Relaxed surfaces of Sr6ScGaB6O18 (R-3)

Miller indices refer to the conventional cell with roughly a = 12.0 Å, c = 9.0 Å. A slab's termination, or an adsorbate's site, needn't be the most stable one. Unless it was free, the lattice is the bulk crystal's, which may come from another functional.

A (02-21) slab (18 B, 3 Ga, 54 O, 3 Sc and 18 Sr atoms), relaxed in r2SCAN with the first 39 atoms held:
96
Lattice="9.2171 0 0 -1.3161 9.1227 0 0 0 29.1479" pbc="T T F"
B 0.356 7.063 11.932
O 5.65 8.892 12.226
O 1.409 6.249 12.321
O 2.401 3.767 12.357
O -0.9 6.8 12.397
Sr 2.918 8.579 12.553
Sr 0.386 0.434 12.666
O 2.725 1.481 12.914
O 4.008 6.135 12.94
B 3.034 2.794 13.116
O 7.976 2.526 13.211
O 6.053 4.943 13.3
B 6.886 0.07 13.554
Sc 5.925 2.852 13.682
B 4.963 5.634 13.81
O 5.796 0.761 14.064
B -0.402 2.909 14.248
O 3.873 3.177 14.152
O 6.526 8.691 14.424
O -0.093 4.223 14.45
Sr 2.246 5.269 14.697
Sr 7.615 6.247 14.811
O 0.231 1.937 15.006
O 2.216 8.025 14.967
O -0.093 8.577 15.043
O 4.883 5.934 15.138
B 0.96 7.763 15.431
Sr 2.805 1.462 15.682
O 6.54 3.071 15.709
Ga 8.887 0.286 15.945
O 0.701 6.624 16.18
Sr 4.435 8.233 16.207
B 6.28 1.932 16.458
O 7.333 1.118 16.847
O 2.358 3.76 16.751
O 5.025 1.669 16.922
O 7.01 7.758 16.883
Sr -0.374 3.447 17.078
Sr 4.995 4.425 17.192
O 1.139 5.125 7.69
Sr 7.878 4.456 8.042
O 6.167 6.163 8.014
Sr 3.642 6.084 8.085
O 5.01 8.225 8.286
B 6.132 7.485 8.415
O 8.452 2.157 8.526
O 1.324 0.912 8.812
O 2.016 7.798 8.752
B 1.066 5.294 9.014
O 7.184 7.985 9.245
Sc 0.044 8.063 9.246
B 0.251 1.675 9.274
O -0.051 5.896 9.609
B 2.872 8.176 9.759
Sr 6.793 0.946 9.95
O 2.025 4.726 9.861
O 4.388 0.329 10.178
Sr 2.864 2.228 10.311
O 6.844 4.058 10.403
O 4.539 4.572 10.519
O 3.524 7.132 10.483
O 0.281 1.916 10.663
B 5.608 3.754 10.89
Sr 6.134 6.543 11.082
O 0.587 8.231 11.225
Ga 2.987 5.439 11.369
Sr -0.171 4.197 11.597
O 5.376 2.643 11.684
O 0.646 1.041 17.523
O 7.309 5.473 17.563
B 7.595 6.813 17.696
O 3.348 6.458 17.849
O 1.339 8.917 17.908
B 2.291 4.014 18.078
Sc 1.274 6.848 18.273
B 1.615 0.58 18.4
O 1.183 4.612 18.646
B 4.232 6.966 18.788
O -0.823 7.23 18.758
O 4.559 8.27 18.79
O 3.338 3.556 18.949
Sr 8.01 0.287 19.118
Sr 4.256 0.86 19.404
O 4.982 6.063 19.562
O 1.6 1.035 19.685
O 7.889 3.081 19.909
Sr 7.524 5.503 20.235
O 1.92 6.945 20.217
Ga 4.118 4.625 20.31
B 6.629 2.706 20.389
O 6.303 1.419 20.52
Sr 1.019 3.164 20.717
O 5.713 3.754 20.691
B 1.645 5.872 21.013
O 2.703 4.941 21.389
O 0.409 5.456 21.393

A (11-20) slab (12 B, 2 Ga, 36 O, 2 Sc and 12 Sr atoms), relaxed in r2SCAN:
64
Lattice="7.5928 0 0 3.596 8.3054 0 0 0 27.6967" pbc="T T F"
O 0.811 1.57 7.689
Sr 4.822 7.454 7.945
Sr 7.253 3.801 8.659
B 1.416 1.716 8.89
O 10.366 7.335 9.121
O 5.448 5.446 9.181
O 7.982 7.753 9.223
O 1.883 2.947 9.294
B 9.049 6.913 9.274
O 8.79 5.559 9.578
O 1.626 0.62 9.737
O 6.557 1.883 10.234
B 4.565 5.412 10.238
Sr 4.056 1.652 10.347
O 3.835 4.284 10.524
Sc 7.504 0 10.85
Ga 1.917 4.181 10.782
O 7.46 3.87 11.189
O 4.544 6.457 11.167
B 6.605 2.779 11.297
Sr 7.082 6.51 11.337
O 9.464 7.634 11.969
O 2.409 2.72 12.106
B 2.093 1.391 12.32
O 5.774 2.644 12.365
O 9.397 5.285 12.413
O 3.105 0.481 12.459
O 0.771 1.02 12.495
B 9.802 6.557 12.779
Sr 4.188 4.493 13.15
Sr 7.973 3.413 13.724
O 6.34 5.71 13.73
Sr 5.214 0.739 13.972
O 10.443 6.748 13.967
Sr 5.002 7.965 14.547
B 6.982 5.901 14.918
O 4.824 3.133 15.201
O 2.489 3.672 15.238
O 7.413 1.509 15.331
O 7.386 7.173 15.284
B 3.501 2.761 15.377
O 3.185 1.432 15.591
O 7.32 4.824 15.728
B 6.582 1.374 16.4
Sr 9.702 5.948 16.36
O 5.728 0.282 16.507
O 4.647 6.001 16.529
Sc 5.683 4.153 16.847
Ga 7.273 8.277 16.915
O 5.355 8.174 17.173
Sr 1.538 2.501 17.35
O 6.63 2.27 17.463
B 4.626 7.046 17.458
O 3.969 3.533 17.959
O 7.994 6.899 18.119
O 3.711 1.206 18.403
B 7.734 5.545 18.423
O 8.801 4.705 18.473
O 3.743 7.012 18.516
O 6.417 5.123 18.576
B 4.179 2.437 18.807
Sr 5.935 0.352 19.038
Sr 4.368 5.004 19.752
O 4.783 2.583 20.007

A (3-2-12) slab (24 B, 4 Ga, 72 O, 4 Sc and 24 Sr atoms), relaxed in r2SCAN:
128
Lattice="9.2171 0 0 3.2925 13.873 0 0 0 27.8733" pbc="T T F"
O 8.618 5.123 8.11
O 6.482 1.944 8.434
O 1.422 3.715 8.467
O 6.527 7.462 8.739
O 9.979 11.462 8.741
B 9.642 4.638 8.817
O 4.171 7.702 8.802
Sr 6.2 9.865 8.838
O 10.591 9.142 8.978
B 7.533 1.466 9.11
B 9.645 10.226 9.116
O 3.365 1.442 9.185
O 5.562 12.164 9.157
Sr 8.544 13.475 9.175
B 5.38 7.161 9.35
Sr 6.777 4.162 9.375
O 7.531 0.178 9.586
Sc 1.413 2.035 9.584
Sr 3.01 5.262 9.61
Sr 8.79 7.318 9.588
O 8.421 9.877 9.641
Sr 2.931 12.197 9.593
O 8.552 2.282 9.656
Ga 2.915 8.614 9.752
B 4.23 2.126 9.996
O 4.442 3.472 9.976
O 9.863 5.216 10.086
B 5.619 13.021 10.22
O 5.29 6.323 10.447
O 1.281 0.029 10.473
O 3.782 9.996 10.64
O 4.904 1.411 11.018
O 2.246 7.495 11.042
O 5.928 9.08 11.247
O 6.628 12.852 11.17
O 1.939 2.8 11.406
B 4.847 9.848 11.577
Sr 7.441 1.232 11.863
O 9.163 12.935 11.928
O 7.043 3.765 12.02
B 3.026 6.874 12.028
O 8.016 6.872 12.008
O 11.454 12.307 12.056
O 2.822 5.565 12.285
Sc 5.958 7.115 12.319
Sr 7.642 10.689 12.331
Ga 4.318 0.15 12.411
B 1.69 1.904 12.434
Sr 9.623 4.583 12.352
Sr 4.284 3.485 12.513
B 10.196 12.307 12.592
O 4.785 10.566 12.72
O 3.887 7.653 12.775
Sr 11.434 9.764 12.847
O 0.435 1.769 12.944
O 9.156 8.805 12.91
O 2.752 1.23 13.01
B 8.839 7.481 12.953
Sr 4.436 13.065 13.045
B 6.908 4.473 13.174
O 5.818 5.313 13.377
O 5.362 1.345 13.656
O 9.921 11.521 13.706
O 7.034 12.789 13.908
O 9.424 6.709 13.965
O 7.803 4.281 14.217
O 6.537 7.977 14.167
O 7.347 0.312 14.496
B 6.257 1.153 14.699
Sr 2.805 6.434 14.828
O 3.513 3.857 14.929
O 1.197 4.395 14.863
B 7.619 12.017 14.921
Sr 5.024 9.735 15.026
O 7.302 10.693 14.964
O 3.354 11.846 15.099
O 2.455 8.932 15.153
B 6.262 7.191 15.282
Sr 8.881 2.14 15.36
B 2.258 3.721 15.439
Sr 3.543 1.043 15.522
Ga 8.848 5.476 15.463
Sr 8.815 8.809 15.543
O 1.126 0.061 15.588
Sc 10.499 12.383 15.554
O 5.004 7.191 15.817
B 4.215 12.624 15.845
O 6.122 1.861 15.853
O 7.295 6.564 15.945
O 8.442 12.626 15.866
Sr 5.725 4.393 16.01
B 2.394 9.65 16.296
O 2.009 2.825 16.467
O 10.53 10.418 16.626
O 9.829 6.647 16.704
O 4.994 12.004 16.831
O 8.261 4.215 16.855
O 3.459 9.503 17.233
O 2.667 5.596 17.4
O 11.168 13.176 17.426
B 1.622 6.477 17.654
O 3.303 0.409 17.787
O 8.723 2.154 17.897
B 8.936 3.499 17.878
Ga 4.325 10.884 18.121
O 4.614 3.344 18.218
O 8.037 9.621 18.232
Sr 0.938 0.363 18.263
Sc 2.535 3.59 18.289
O 5.634 5.447 18.288
Sr 4.31 7.302 18.281
Sr 7.668 12.18 18.285
Sr 6.388 1.464 18.498
B 11.077 12.338 18.523
O 9.8 4.184 18.688
Sr 7.914 6.023 18.698
O 10.895 7.335 18.716
B 5.632 4.16 18.764
B 6.812 9.273 18.757
O 5.866 10.357 18.896
Sr 10.258 9.634 19.035
B 3.523 0.988 19.056
O 6.479 8.036 19.133
O 3.07 11.796 19.071
O 9.931 12.036 19.135
O 2.527 1.91 19.407
O 6.684 3.682 19.439
O 4.548 0.502 19.763

A (10-10) slab (18 B, 3 Ga, 54 O, 3 Sc and 18 Sr atoms), relaxed in r2SCAN with the first 39 atoms held:
96
Lattice="9.0505 0 0 0 12.0685 0 0 0 26.8359" pbc="T T F"
Sr 8.796 0.581 11.301
O 0.471 4.419 11.363
B 8.176 4.098 11.463
O 4.718 1.483 11.603
O 1.315 10.42 11.699
Sr 2.763 3.093 11.907
O 0.471 7.261 12.035
O 7.326 4.938 12.168
B 8.176 7.508 12.264
Sr 6.288 9.708 12.329
B 5.159 0.462 12.394
O 2.546 5.646 12.52
O 4.741 6.603 12.473
O 6.504 0.388 12.722
B 3.891 5.572 12.847
O 4.309 11.5 12.768
Sr 2.763 8.395 12.912
B 0.874 10.595 12.978
O 1.725 1.097 13.073
O 8.58 10.842 13.206
Sr 6.288 2.942 13.335
O 7.735 7.682 13.543
O 4.332 4.551 13.638
B 0.874 1.936 13.779
O 8.58 1.615 13.879
Sr 0.254 5.454 13.94
O 1.725 10.404 14.058
O 1.315 3.131 14.267
Sc 3.017 0 14.363
Ga 7.542 0 14.363
O 4.718 8.937 14.458
O 4.309 1.665 14.668
Sr 5.78 6.615 14.785
O 6.504 10.454 14.847
B 5.159 10.132 14.946
O 1.702 7.517 15.087
O 7.349 4.386 15.183
Sr 8.796 9.127 15.39
O 6.504 1.227 15.519
Sr 2.394 4.921 7.55
O 1.677 2.727 7.795
O 4.468 4.221 8.312
O 7.979 7.608 8.329
O 3.349 1.141 8.575
B 2.2 1.836 8.735
B 8.314 6.395 8.854
Sr 6.107 8.997 8.862
Sr 8.723 3.105 8.967
O 0.646 6.122 9.036
O 7.549 0.827 9.085
O 5.617 11.461 9.217
Sr 5.422 2.053 9.292
O 7.422 5.436 9.286
B 6.966 11.676 9.36
B 4.093 4.495 9.583
O 4.771 7.094 9.613
O 2.746 4.737 9.859
O 7.734 10.63 9.906
O 1.507 1.662 9.956
Sr 0.373 8.811 9.985
B 3.882 7.919 10.262
O 2.542 7.623 10.422
Sr 3.329 11.583 10.424
O 4.93 4.275 10.653
O 4.315 9.161 10.701
Ga 1.582 5.938 10.813
Sc 6.088 5.961 10.828
O 7.725 2.864 11.11
O 7.335 7.768 11.183
O 4.322 10.957 15.663
B 5.141 1.433 15.766
O 1.707 0.572 15.938
B 2.107 6.53 15.92
O 8.559 11.714 16.11
Sr 3.087 3.215 16.192
O 1.222 5.524 16.2
B 0.921 11.572 16.339
Sr 8.767 2.312 16.36
B 6.707 4.376 16.41
O 3.395 6.594 16.444
O 5.362 4.709 16.464
Sr 3.312 9.063 16.797
O 1.343 10.408 16.885
O 4.726 1.458 17.032
O 7.586 7.123 17.149
Sr 6.251 11.491 17.276
O 6.167 9.076 17.374
O 7.43 4.092 17.534
B 6.434 7.77 17.641
Sc 8.877 5.49 17.712
Ga 4.436 5.675 17.768
O 1.167 3.571 17.959
O 5.449 7.042 18.331
O 3.308 4.479 18.496
B 1.913 4.55 18.577
O 1.244 5.657 19.049
